Relaxed structures from a DFT study of these cases:
- an O vacancy with added 2 F near the interface of amorphous HfO2 on amorphous InGaZn4O7
- an O vacancy near the interface of amorphous HfO2 on amorphous InGaZn4O7

They can include metastable forms and reference structures, such as a clean host or a free molecule. Learned potentials proposed many of the starting structures, and made any amorphous part.

A periodic cell (F2Ga11Hf40In11O156Zn44), relaxed in HSE06:
264
Lattice="11 0 0 0 11 0 0 0 26.5684" pbc="T T T"
O 4.385 8.611 0.123
O 10.938 7.109 0.543
O 2.944 6.472 0.646
In 1.471 2.507 0.849
O 6.763 8.958 0.912
O 9.707 9.491 0.877
Zn 7.335 7.094 1.104
Zn 0.151 10.782 1.051
O 6.157 5.542 1.313
Zn 5.894 1.788 1.428
Zn 2.86 8.364 1.439
O 1.281 4.468 1.456
O 1.863 9.966 1.461
O 5.16 10.972 1.51
In 7.973 10.497 1.569
O 10.861 1.577 2.015
Zn 4.412 6.025 1.975
Zn 3.317 0.062 2.159
Zn 10.153 7.906 2.179
O 7.812 1.42 2.28
O 2.621 1.863 2.471
Zn 5.524 9.136 2.5
O 5.396 3.225 2.593
O 8.892 4.111 2.678
Zn 6.913 4.367 2.696
Ga 9.295 2.351 2.757
O 8.419 7.223 2.783
O 4.217 7.801 2.879
Zn 1.465 5.164 3.203
O 3.445 5.411 3.609
O 7.04 9.94 3.57
Zn 0.976 1.838 3.716
In 3.728 3.208 3.734
O 0.104 6.492 3.656
O 10.241 9.157 3.918
O 3.974 10.564 4.008
In 9.037 5.687 4.129
Zn 5.774 0.204 4.398
O 1.716 3.525 4.425
Zn 8.194 8.644 4.422
O 9.941 1.863 4.494
O 7.095 4.858 4.621
Ga 3.604 7.029 4.618
O 2.174 8.336 4.588
Zn 10.105 10.928 4.727
Ga 0.386 7.939 4.769
O 5.003 2.048 5.024
O 1.257 0.284 5.081
Ga 2.725 10.016 5.167
Zn 6.356 3.338 5.461
O 8.26 7.173 5.674
O 5.045 7.376 5.703
Zn 1.035 4.686 5.909
O 10.026 4.949 5.865
Zn 9.543 3.049 6.088
Zn 6.509 6.119 6.094
O 8.879 10.406 6.128
O 2.39 6.074 6.267
O 6.004 10.843 6.391
Ga 1.164 1.331 6.631
O 0.065 7.912 6.568
O 7.75 2.396 6.747
Zn 4.649 1.289 6.757
O 5.338 4.478 6.833
Zn 5.354 8.971 6.761
O 0.445 2.976 6.886
O 3.296 9.502 6.879
Ga 7.672 0.487 6.979
In 9.425 6.561 7.343
O 2.827 1.114 7.38
Zn 10.194 9.557 7.354
Zn 3.72 5.294 7.513
Zn 1.944 7.636 7.56
O 0.068 0.31 7.697
O 7.597 5.517 8.011
In 6.537 3.626 8.385
O 6.311 8.366 8.378
O 5.196 1.983 8.508
Ga 2.651 10.456 8.455
Zn 0.607 3.853 8.67
O 10.764 5.597 8.67
O 9.384 8.401 8.729
O 7.664 0.236 8.801
O 1.412 9.119 8.804
O 2.551 4.138 8.882
O 3.423 6.927 8.868
Zn 3.314 2.374 9.198
Ga 0.217 0.92 9.43
Zn 4.638 8.341 9.468
Zn 5.721 0.482 9.591
O 4.147 10.249 9.62
In 6.738 6.316 9.731
O 2.029 0.802 9.803
O 10.669 2.591 9.796
O 5.173 4.825 9.785
In 7.673 9.292 9.802
In 10.9 8.92 10.263
O 7.335 3.146 10.371
In 3.209 5.514 10.415
Ga 10.411 5.905 10.418
O 10.154 10.86 10.417
Zn 8.131 1.369 10.501
O 8.624 6.234 10.76
O 6.067 7.916 10.862
O 0.631 7.145 11.022
O 3.997 2.16 11.093
O 6.791 10.976 11.161
Zn 5.525 3.491 11.357
In 3.268 0.088 11.503
O 8.921 8.888 11.477
Zn 8.431 4.349 11.601
Zn 10.738 2.613 11.748
O 10.452 4.555 11.696
F 6.591 5.307 11.793
O 1.656 9.832 11.973
O 2.236 4.658 12.099
O 3.732 6.796 12.12
Zn 2.111 7.972 12.167
F 4.53 9.434 12.201
Zn 9.379 10.629 12.233
O 9.065 1.606 12.304
Zn 2.648 2.778 12.334
Zn 8.374 7.344 12.491
Ga 5.229 7.757 12.569
O 1.027 1.786 12.928
Zn 6.235 10.994 13.029
Zn 0.497 5.49 13.112
O 5.079 3.977 13.29
O 4.261 0.604 13.39
O 6.656 7.15 13.514
O 8.296 4.153 13.593
Zn 3.482 5.136 13.605
Zn 1.022 10.813 13.688
O 1.4 7.171 13.775
O 6.645 1.763 13.925
Ga 8.368 2.344 13.906
Zn 6.542 5.089 13.909
O 9.613 6.655 13.865
O 10.172 9.982 13.874
O 2.957 2.944 14.322
O 7.072 9.743 14.307
Zn 10.74 8.151 14.354
O 4.505 8.255 14.618
Hf 4.865 2.296 14.719
O 10.95 4.268 14.657
O 2.198 9.737 14.919
Zn 4.104 10.272 14.875
Hf 1.111 2.645 14.98
O 9.377 1.565 15.227
Hf 9.277 5.259 15.343
O 3.072 5.725 15.429
Hf 2.574 7.706 15.417
Hf 8.711 10.374 15.367
Hf 6.511 7.873 15.533
O 0.966 0.819 15.576
O 7.262 5.899 15.615
O 4.743 0.761 16.11
O 5.074 3.78 16.098
O 8.452 8.379 16.068
O 0.649 7.961 16.169
O 8.197 3.778 16.261
O 7.544 0.509 16.57
O 10.225 10.002 16.619
O 1.841 3.289 16.767
Hf 1.287 10.267 16.87
O 5.378 6.626 16.99
O 5.825 9.16 16.976
O 9.806 6.052 17.131
Hf 3.368 4.632 17.156
O 2.912 8.782 17.177
Hf 8.735 2.094 17.261
Hf 6.601 4.737 17.385
Hf 10.075 8.055 17.463
Hf 5.856 0.112 17.701
O 1.929 0.696 18.066
O 10.262 3.528 18.072
Hf 4.476 7.955 18.191
O 10.161 1.043 18.308
O 2.97 6.254 18.311
O 7.242 2.893 18.358
Hf 0.912 2.306 18.509
O 4.886 4.311 18.525
O 0.307 9.393 18.651
O 7.679 5.835 18.751
O 8.723 8.679 18.904
O 7.506 0.323 19.027
O 4.752 9.895 18.986
O 5.088 1.503 19.226
O 2.33 3.82 19.163
Hf 9.559 5.118 19.193
O 0.293 6.861 19.334
Hf 9.357 10.614 19.58
O 5.629 7.435 19.837
Hf 4.189 3.24 20.094
Hf 1.842 5.687 20.081
Hf 7.657 7.69 20.297
Hf 7.213 2.003 20.353
O 8.66 3.646 20.392
Hf 1.061 8.774 20.378
O 0.651 2.004 20.511
O 2.745 7.571 20.628
O 2.394 10.311 20.571
Hf 4.352 10.98 20.572
O 10.956 4.676 20.721
O 8.997 1.134 20.856
O 8.987 6.409 20.928
O 5.888 3.429 21.114
O 10.878 10.346 21.057
O 3.327 1.673 21.186
O 3.541 4.976 21.191
O 8.358 9.515 21.281
O 6.158 0.517 21.435
Hf 10.038 2.746 21.56
Hf 4.686 7.398 21.677
Hf 1.581 0.713 21.848
O 4.704 9.452 21.906
O 10.952 7.992 22.063
O 6.706 7.994 22.158
O 1.392 5.943 22.312
Hf 10.215 5.897 22.467
O 5.733 5.894 22.635
O 7.814 2.529 22.66
Hf 6.588 10.043 22.727
Hf 9.881 9.864 22.849
O 10.841 1.163 22.939
O 1.717 3.253 22.969
Hf 6.53 4.079 22.979
O 1.626 9.727 23.012
Hf 2.936 4.679 23.142
O 10.286 3.949 23.186
O 8.262 5.494 23.432
O 3.555 7.276 23.36
Hf 1.529 7.712 23.462
O 4.608 3.492 23.635
O 8.279 10.889 23.554
O 2.358 0.991 23.788
O 8.827 8.275 23.785
Hf 7.102 7.082 24.097
O 5.723 0.592 24.228
Hf 0.531 2.464 24.495
O 10.947 6.726 24.467
O 6.051 8.892 24.499
Hf 7.743 1.506 24.647
O 10.777 9.669 24.739
Hf 4.054 1.885 24.854
Zn 9.131 4.138 24.886
O 2.444 5.679 24.855
O 7.176 3.578 24.964
Hf 1.838 10.431 25.008
O 9.532 2.1 25.092
O 5.589 6.117 25.246
O 2.141 8.41 25.277
Hf 3.897 7.156 25.47
O 2.391 2.903 25.596
Hf 9.843 8.099 25.642
O 10.978 4.109 25.723
O 3.663 0.026 25.753
O 8.183 7.002 25.905
O 0.809 0.883 26.046
Hf 5.553 10.179 26.065
O 7.284 0.371 26.301
Zn 5.899 4.401 26.26
O 5.112 2.596 26.37
Hf 1.081 5.638 26.399
